Relaxed point defects in SeTeZn2 (I-42d)

Each is one defect in a periodic cell, named by the atoms that it adds and removes. Nearby atoms may have rearranged, and its site needn't be the most stable one. Unless it was free, the lattice is the bulk crystal's, which may come from another functional.

Zn in place of one Se atom (Se11Te12Zn25, charge -4), loosely relaxed in r2SCAN+rVV10:
48
Lattice="2.9303 -8.791 -5.856 2.9303 8.791 -5.856 8.791 -2.9303 5.856" pbc="T T T"
Se 5.936 -3.093 -8.659
Zn 4.379 1.65 -7.408
Zn 7.391 -1.635 -7.34
Zn 4.38 -4.333 -7.221
Te 5.87 -0.007 -5.91
Te 5.916 -5.878 -5.762
Se 2.922 -2.926 -5.805
Se 8.899 -2.888 -5.846
Se 8.731 2.957 -5.844
Zn 13.612 -2.384 -5.068
Zn 4.198 -7.714 -4.721
Zn 7.522 -4.343 -4.423
Zn 4.233 -1.381 -4.375
Zn 10.264 -1.393 -4.388
Zn 7.457 1.435 -4.408
Zn 4.364 4.39 -4.433
Te 5.884 -8.773 -2.909
Se 2.994 -5.837 -2.914
Se 8.777 -5.825 -2.902
Te 11.73 -2.991 -2.922
Te 5.856 -2.914 -2.934
Se 2.869 -0.021 -2.922
Se 8.801 0 -2.932
Te 5.907 2.907 -2.912
Zn 7.306 -1.309 -1.467
Zn 4.314 1.326 -1.523
Zn 10.237 1.42 -1.486
Zn 7.428 4.535 -1.463
Zn 7.285 -7.139 -1.424
Zn 4.295 -4.469 -1.407
Zn 10.245 -4.483 -1.402
Zn 0.675 -0.48 -0.777
Te 8.824 -8.694 -0.086
Te 2.806 -2.841 -0.127
Se 5.785 -0.012 -0.022
Se 11.714 0.021 -0.015
Te 8.74 -2.901 0.054
Te 8.769 2.929 0.081
Zn 11.22 4.069 0.981
Zn 4.398 -1.532 1.393
Zn 7.127 1.47 1.43
Zn 7.175 -4.473 1.509
Zn 10.427 -1.424 1.51
Zn 10.32 -7.322 1.573
Se 5.791 -2.93 2.806
Te 8.743 0.04 2.922
Te 8.83 -5.749 3.023
Zn 7.582 -2.002 4.283

Zn in place of one Se atom (Se11Te12Zn25, charge +3, atomic moments summing to 0.6 μB), relaxed in r2SCAN+rVV10:
48
Lattice="2.9303 -8.791 -5.856 2.9303 8.791 -5.856 8.791 -2.9303 5.856" pbc="T T T"
Te 8.821 -0.073 -8.772
Se 5.879 -2.944 -8.719
Se 5.799 2.983 -8.729
Zn 4.399 -4.271 -7.275
Zn 7.329 -1.609 -7.263
Zn 4.407 1.637 -7.184
Te 5.844 -5.917 -5.874
Se 2.948 -2.93 -5.855
Te 5.899 0.015 -5.854
Se 8.823 2.892 -5.858
Se 8.764 -2.971 -5.836
Te 11.739 -0.074 -5.821
Se 2.914 2.954 -5.82
Te 5.839 5.846 -5.822
Zn 13.574 -1.873 -4.658
Zn 7.437 -4.442 -4.387
Zn 4.307 -1.454 -4.429
Zn 9.983 -1.484 -4.374
Zn 7.457 1.489 -4.373
Zn 4.228 4.38 -4.357
Zn 4.426 -7.185 -4.178
Zn 13.138 -4.588 -4.141
Se 8.815 -5.908 -2.967
Se 3 0.04 -2.988
Te 11.656 2.925 -2.956
Se 8.732 5.805 -3.024
Te 5.857 -2.949 -2.947
Se 8.785 0.037 -2.921
Te 5.857 2.947 -2.921
Te 11.662 -2.861 -2.835
Zn 9.984 -10.16 -1.868
Zn 1.821 -1.651 -1.853
Zn 7.292 -7.143 -1.535
Zn 7.318 -1.322 -1.52
Zn 4.441 1.316 -1.455
Zn 7.287 4.559 -1.469
Zn 10.186 -4.664 -1.406
Zn 4.47 -4.503 -1.394
Zn 10.261 1.3 -1.434
Te 8.811 -2.918 -0.064
Se 5.909 0.009 -0.031
Te 8.821 2.993 -0.043
Zn 7.215 -4.375 1.377
Zn 10.401 -1.507 1.413
Zn 4.564 -1.433 1.367
Zn 7.235 1.469 1.411
Zn 10.391 -7.251 1.452
Te 8.856 0.01 2.892

Zn in place of one Se atom (Se11Te12Zn25, charge -1, atomic moments summing to 0.5 μB), relaxed in r2SCAN+rVV10:
48
Lattice="2.9303 -8.791 -5.856 2.9303 8.791 -5.856 8.791 -2.9303 5.856" pbc="T T T"
Zn 5.831 0.035 -11.396
Te 8.853 -0.013 -8.652
Se 5.846 -2.996 -8.639
Se 5.866 3.013 -8.649
Zn 7.34 -1.631 -7.265
Zn 4.388 1.632 -7.291
Zn 4.382 -4.323 -7.209
Se 8.742 2.91 -5.908
Se 8.805 -2.935 -5.781
Te 5.853 0.003 -5.84
Te 5.842 -5.909 -5.732
Zn 4.234 -1.455 -4.39
Zn 10.195 -1.431 -4.394
Zn 7.439 1.493 -4.381
Zn 4.257 4.516 -4.41
Zn 7.454 -4.401 -4.333
Zn 4.22 -7.352 -4.166
Zn 13.344 -4.39 -4.195
Se 2.905 0.064 -2.998
Se 8.772 -5.879 -2.856
Te 5.828 -2.903 -2.886
Se 8.804 0.033 -2.944
Te 5.835 2.99 -2.939
Te 11.66 -2.923 -2.808
Zn 0.92 -0.848 -1.807
Zn 7.323 -1.282 -1.48
Zn 4.338 1.377 -1.473
Zn 10.226 1.402 -1.462
Zn 10.204 -4.529 -1.38
Zn 7.328 4.564 -1.446
Zn 7.444 -7.303 -1.333
Zn 4.281 -4.365 -1.332
Te 9.038 -9.05 -0.077
Te 2.658 -2.639 -0.101
Se 11.691 -5.876 0.044
Te 8.735 -2.89 0.04
Se 5.824 0.038 -0.029
Se 11.728 0.084 -0.02
Te 8.79 2.99 0.048
Zn 10.395 -7.432 1.45
Zn 7.087 -4.434 1.417
Zn 4.428 -1.43 1.394
Zn 10.404 -1.358 1.419
Zn 7.142 1.509 1.444
Te 8.746 -5.903 2.803
Se 5.772 -2.937 2.822
Te 8.783 0.069 2.891
Zn 7.739 -2.057 4.062

Zn in place of one Se atom (Se11Te12Zn25, charge -3, atomic moments summing to 0.5 μB), loosely relaxed in r2SCAN+rVV10:
48
Lattice="2.9303 -8.791 -5.856 2.9303 8.791 -5.856 8.791 -2.9303 5.856" pbc="T T T"
Se 5.952 -3.113 -8.63
Zn 4.383 1.634 -7.396
Zn 7.376 -1.614 -7.312
Zn 4.367 -4.328 -7.211
Te 5.85 0.002 -5.886
Se 8.732 2.961 -5.852
Te 5.883 -5.896 -5.756
Se 2.928 -2.89 -5.823
Se 8.881 -2.906 -5.85
Zn 14.055 -2.465 -5.223
Zn 7.508 -4.358 -4.417
Zn 10.293 -1.438 -4.422
Zn 7.464 1.434 -4.407
Zn 4.363 4.385 -4.433
Zn 4.177 -7.327 -4.282
Zn 4.203 -1.355 -4.339
Te 11.872 -3 -3.044
Se 8.809 -0.054 -2.98
Se 8.788 -5.818 -2.899
Te 5.853 -2.895 -2.94
Se 2.807 -0.027 -2.883
Te 5.894 2.896 -2.916
Te 11.658 2.946 -2.926
Te 5.898 -8.736 -2.838
Se 2.971 -5.69 -2.775
Zn 10.315 -4.435 -1.499
Zn 7.314 -1.31 -1.476
Zn 4.304 1.304 -1.522
Zn 10.193 1.328 -1.495
Zn 7.404 4.543 -1.488
Zn 7.359 -7.149 -1.37
Zn 4.343 -4.336 -1.319
Te 8.913 -8.761 -0.077
Te 2.75 -2.747 -0.08
Te 8.778 -2.901 0.006
Se 5.794 -0.007 -0.031
Se 11.719 0.009 -0.023
Te 8.737 2.886 0.026
Zn 11.021 3.998 1.122
Zn 4.395 -1.456 1.412
Zn 7.104 1.47 1.439
Zn 10.391 -7.31 1.515
Zn 7.144 -4.407 1.452
Zn 10.427 -1.432 1.497
Se 5.781 -2.898 2.803
Te 8.76 0.053 2.902
Zn 7.614 -1.95 4.234
Zn 9.126 -3.926 4.816

Zn in place of one Te atom (Se12Te11Zn25, charge +2), loosely relaxed in r2SCAN+rVV10:
48
Lattice="2.9303 -8.791 -5.856 2.9303 8.791 -5.856 8.791 -2.9303 5.856" pbc="T T T"
Se 5.845 -2.956 -8.784
Te 8.745 0.028 -8.749
Zn 4.188 1.81 -7.53
Zn 7.478 -1.778 -7.441
Zn 4.384 -4.316 -7.333
Zn 5.283 -0.567 -6.447
Te 5.849 -5.888 -5.864
Se 8.776 -2.963 -5.817
Se 2.928 2.907 -5.829
Zn 13.354 -4.415 -4.45
Zn 4.232 -7.35 -4.429
Zn 7.435 -4.453 -4.39
Zn 10.115 -1.444 -4.43
Zn 4.293 4.397 -4.434
Zn 4.079 -1.643 -4.265
Zn 7.76 1.747 -4.13
Te 5.879 -2.904 -2.96
Se 2.934 0.007 -2.961
Se 2.952 -5.866 -2.931
Se 8.767 -5.883 -2.928
Te 11.727 -2.983 -2.941
Se 8.797 -0.033 -2.915
Te 5.82 2.892 -2.934
Se 8.761 5.85 -2.924
Zn 10.252 -10.416 -1.495
Zn 4.368 -4.484 -1.467
Zn 10.188 -4.545 -1.463
Zn 1.454 -1.323 -1.486
Zn 10.274 1.336 -1.459
Zn 7.322 4.519 -1.468
Zn 7.338 -7.202 -1.442
Zn 7.285 -1.303 -1.433
Zn 4.387 1.278 -1.431
Te 8.803 -8.812 -0.015
Se 11.693 -5.889 -0.049
Se 5.859 -5.832 -0.043
Te 2.925 -2.899 -0.006
Te 8.767 -2.928 -0.018
Se 5.837 -0.008 0.034
Te 8.778 2.915 -0.006
Zn 10.365 -7.344 1.467
Zn 7.177 -4.367 1.468
Zn 4.515 -1.466 1.495
Zn 10.349 -1.491 1.457
Zn 7.175 1.463 1.471
Te 8.783 -5.857 2.912
Te 8.775 -0.014 2.911
Se 8.785 -2.937 5.826

Zn in place of one Te atom (Se12Te11Zn25, charge -2), relaxed in r2SCAN+rVV10:
48
Lattice="2.9303 -8.791 -5.856 2.9303 8.791 -5.856 8.791 -2.9303 5.856" pbc="T T T"
Te 8.802 -0.053 -8.806
Se 5.846 2.885 -8.763
Se 5.945 -2.861 -8.64
Zn 4.398 -4.239 -7.355
Zn 7.539 -1.416 -6.849
Zn 4.662 1.677 -6.734
Te 5.854 -5.891 -5.886
Zn 5.728 -0.342 -5.888
Te 5.838 5.797 -5.873
Se 8.978 -3.078 -5.781
Se 14.598 -2.964 -5.823
Te 11.629 -0.08 -5.847
Zn 6.897 1.704 -5.416
Zn 3.985 -1.289 -4.719
Zn 4.249 -7.341 -4.383
Zn 7.421 -4.368 -4.41
Zn 13.334 -4.433 -4.266
Zn 4.199 4.415 -4.262
Zn 10.17 -1.567 -4.202
Te 5.782 -2.788 -3.12
Se 8.717 0.012 -3.054
Se 8.788 -5.859 -2.98
Te 5.892 2.799 -3.046
Se 8.768 5.815 -2.955
Se 2.812 -0.041 -2.897
Te 11.685 2.868 -2.93
Te 11.916 -2.875 -2.708
Zn 4.444 -4.433 -1.649
Zn 7.346 -1.332 -1.587
Zn 7.337 -7.208 -1.538
Zn 10.29 -4.546 -1.517
Zn 10.155 1.217 -1.523
Zn 4.373 1.287 -1.529
Zn 7.336 4.378 -1.528
Zn 10.205 -10.437 -1.445
Zn 1.395 -1.372 -1.425
Se 5.919 -5.756 -0.159
Se 5.861 -0.038 -0.055
Se 11.572 -6.013 -0.038
Te 8.779 -2.947 -0.049
Te 8.834 2.897 0.032
Se 11.634 0.068 0.09
Zn 4.52 -1.492 1.407
Zn 7.161 1.44 1.421
Zn 10.336 -7.463 1.475
Zn 7.202 -4.411 1.45
Zn 10.345 -1.48 1.476
Te 8.73 -0.024 2.945

Zn in place of one Te atom (Se12Te11Zn25, charge -4), loosely relaxed in r2SCAN+rVV10:
48
Lattice="2.9303 -8.791 -5.856 2.9303 8.791 -5.856 8.791 -2.9303 5.856" pbc="T T T"
Se 5.906 -2.911 -8.773
Te 8.794 -0.03 -8.797
Zn 4.39 -4.167 -7.342
Zn 7.372 -1.16 -6.722
Zn 5.055 -0.562 -6.697
Zn 5.052 1.849 -6.736
Te 5.859 -5.839 -5.86
Se 8.83 -3.008 -5.873
Te 11.638 -0.034 -5.856
Se 8.747 2.845 -5.862
Te 5.85 5.791 -5.861
Se 14.587 -2.961 -5.828
Se 2.942 -2.893 -5.847
Zn 6.589 0.655 -5.142
Zn 4.258 -7.335 -4.389
Zn 7.458 -4.353 -4.378
Zn 13.251 -4.455 -4.314
Zn 10.031 -1.531 -4.294
Zn 4.678 -0.855 -4.349
Zn 4.183 4.323 -4.299
Te 5.926 2.78 -3.074
Se 8.809 -5.86 -2.954
Se 2.943 -5.792 -3.023
Se 8.709 0.048 -2.989
Se 8.78 5.817 -2.96
Te 5.858 -2.887 -2.933
Te 11.779 -2.853 -2.869
Te 11.69 2.881 -2.941
Se 2.859 0.01 -2.801
Zn 7.222 4.431 -1.565
Zn 10.196 -10.416 -1.451
Zn 7.292 -7.147 -1.501
Zn 4.496 -4.573 -1.513
Zn 10.332 -4.537 -1.503
Zn 7.429 -1.345 -1.51
Zn 10.191 1.208 -1.487
Zn 4.421 1.39 -1.484
Zn 1.408 -1.378 -1.422
Te 8.828 -2.957 0.021
Se 5.877 -0.037 -0.028
Se 11.686 -0.004 0.007
Te 8.771 2.916 -0.027
Zn 10.396 -7.309 1.344
Zn 7.153 -4.47 1.371
Zn 4.513 -1.478 1.438
Zn 7.18 1.441 1.441
Zn 10.435 -1.477 1.487
Te 8.771 -0.017 2.95

Zn in place of one Te atom (Se12Te11Zn25, charge +1, atomic moments summing to 0.5 μB), relaxed in r2SCAN+rVV10:
48
Lattice="2.9303 -8.791 -5.856 2.9303 8.791 -5.856 8.791 -2.9303 5.856" pbc="T T T"
Se 5.889 -2.948 -8.78
Se 5.866 2.86 -8.749
Zn 4.218 1.687 -7.427
Zn 4.392 -4.264 -7.344
Zn 7.356 -1.537 -7.345
Zn 5.604 -0.358 -6.057
Te 5.841 -5.867 -5.866
Se 8.775 -2.945 -5.89
Te 11.723 -0.024 -5.871
Zn 4.25 -7.361 -4.424
Zn 13.351 -4.455 -4.412
Zn 7.439 -4.387 -4.419
Zn 10.139 -1.515 -4.444
Zn 4.073 -1.374 -4.4
Zn 4.267 4.398 -4.42
Zn 7.751 1.699 -4.186
Te 5.887 -8.795 -2.977
Se 8.76 -5.85 -2.954
Te 5.814 -2.849 -3.038
Se 8.796 -0.073 -2.952
Te 5.815 2.852 -2.966
Te 11.728 -3.017 -2.918
Se 2.823 0.015 -2.88
Te 11.707 2.885 -2.939
Se 8.783 5.816 -2.943
Zn 10.242 -10.422 -1.493
Zn 7.348 -7.221 -1.503
Zn 4.385 -4.481 -1.532
Zn 7.269 -1.347 -1.475
Zn 10.236 1.299 -1.465
Zn 7.302 4.503 -1.5
Zn 10.211 -4.59 -1.439
Zn 1.402 -1.361 -1.438
Zn 4.35 1.276 -1.437
Se 5.865 -5.853 -0.082
Se 11.692 -5.903 -0.004
Te 2.93 -2.942 -0.017
Te 8.767 -2.941 -0.022
Se 5.847 -0.015 -0.004
Se 11.702 -0.031 0.028
Te 8.771 2.912 -0.02
Se 11.683 5.845 -0.003
Zn 7.194 -4.413 1.449
Zn 10.392 -7.383 1.476
Zn 4.555 -1.506 1.451
Zn 10.322 -1.472 1.479
Zn 7.154 1.471 1.454
Te 8.75 0.014 2.926

Zn in place of one Te atom (Se12Te11Zn25, charge -1, atomic moments summing to 0.5 μB), relaxed in r2SCAN+rVV10:
48
Lattice="2.9303 -8.791 -5.856 2.9303 8.791 -5.856 8.791 -2.9303 5.856" pbc="T T T"
Te 8.734 -0.067 -8.752
Se 5.886 -2.937 -8.715
Zn 4.385 -4.3 -7.342
Zn 7.317 -1.649 -7.086
Zn 4.708 1.824 -6.971
Zn 5.683 -0.278 -5.99
Te 5.88 -5.904 -5.877
Te 5.845 5.811 -5.866
Se 8.906 -2.997 -5.767
Te 11.663 -0.079 -5.843
Zn 6.658 1.92 -5.343
Zn 4.206 -1.485 -4.553
Zn 4.261 -7.351 -4.398
Zn 7.471 -4.423 -4.395
Zn 13.321 -4.398 -4.298
Zn 4.201 4.384 -4.334
Zn 10.162 -1.493 -4.191
Se 2.957 -5.818 -2.992
Te 5.87 -2.867 -3.019
Se 8.694 0.037 -3.032
Te 5.858 2.858 -2.98
Se 8.799 -5.891 -2.927
Se 2.905 -0.068 -2.948
Te 11.683 2.889 -2.924
Se 8.767 5.822 -2.945
Te 11.939 -2.853 -2.695
Zn 4.459 -4.466 -1.574
Zn 10.224 -10.445 -1.452
Zn 7.309 -7.245 -1.5
Zn 10.304 -4.536 -1.496
Zn 1.438 -1.359 -1.462
Zn 7.388 -1.311 -1.526
Zn 10.152 1.245 -1.528
Zn 4.387 1.26 -1.509
Zn 7.33 4.464 -1.478
Se 5.866 -5.84 -0.089
Se 11.649 -5.968 -0.037
Te 8.78 -2.973 -0.022
Se 5.856 -0.049 -0.019
Se 11.647 0.033 0.032
Te 8.811 2.919 0.033
Se 11.699 5.823 0.016
Zn 10.322 -7.375 1.434
Zn 7.166 1.437 1.44
Zn 7.169 -4.429 1.453
Zn 4.5 -1.482 1.458
Zn 10.38 -1.514 1.462
Te 8.755 -0.053 2.925

Zn in place of one Te atom (Se12Te11Zn25, charge -3, atomic moments summing to 0.5 μB), loosely relaxed in r2SCAN+rVV10:
48
Lattice="2.9303 -8.791 -5.856 2.9303 8.791 -5.856 8.791 -2.9303 5.856" pbc="T T T"
Se 5.943 -2.844 -8.655
Zn 4.406 -4.206 -7.363
Zn 4.924 1.92 -6.765
Zn 7.487 -1.16 -6.692
Zn 5.347 -0.324 -6.179
Te 5.855 -5.881 -5.895
Te 11.607 -0.089 -5.861
Te 5.829 5.791 -5.854
Se 8.876 -3.014 -5.815
Se 14.582 -2.964 -5.822
Zn 7.072 1.147 -5.38
Zn 4.143 -1.385 -4.543
Zn 4.251 -7.342 -4.4
Zn 7.433 -4.382 -4.418
Zn 13.29 -4.44 -4.255
Zn 10.123 -1.594 -4.206
Zn 4.18 4.375 -4.226
Te 5.932 2.759 -3.096
Te 5.865 -8.829 -2.962
Se 8.808 -5.855 -2.974
Se 2.942 -5.804 -3.009
Te 5.818 -2.863 -3.015
Se 8.717 0.03 -3.024
Se 8.756 5.81 -2.96
Se 2.839 -0.052 -2.871
Te 11.674 2.881 -2.928
Te 11.893 -2.839 -2.736
Zn 4.451 -4.502 -1.556
Zn 7.367 -1.319 -1.554
Zn 10.201 -10.433 -1.459
Zn 7.335 -7.191 -1.546
Zn 10.315 -4.516 -1.523
Zn 10.159 1.226 -1.491
Zn 4.406 1.334 -1.546
Zn 7.23 4.406 -1.545
Zn 1.399 -1.369 -1.414
Se 5.881 -5.861 -0.101
Se 11.591 -5.98 -0.031
Te 8.785 -2.948 -0.03
Se 5.859 -0.03 -0.05
Te 8.79 2.933 0.01
Se 11.661 0.062 0.059
Zn 10.294 -7.408 1.407
Zn 7.172 -4.436 1.421
Zn 4.516 -1.488 1.411
Zn 7.176 1.437 1.422
Zn 10.407 -1.494 1.458
Te 8.759 -0.03 2.934
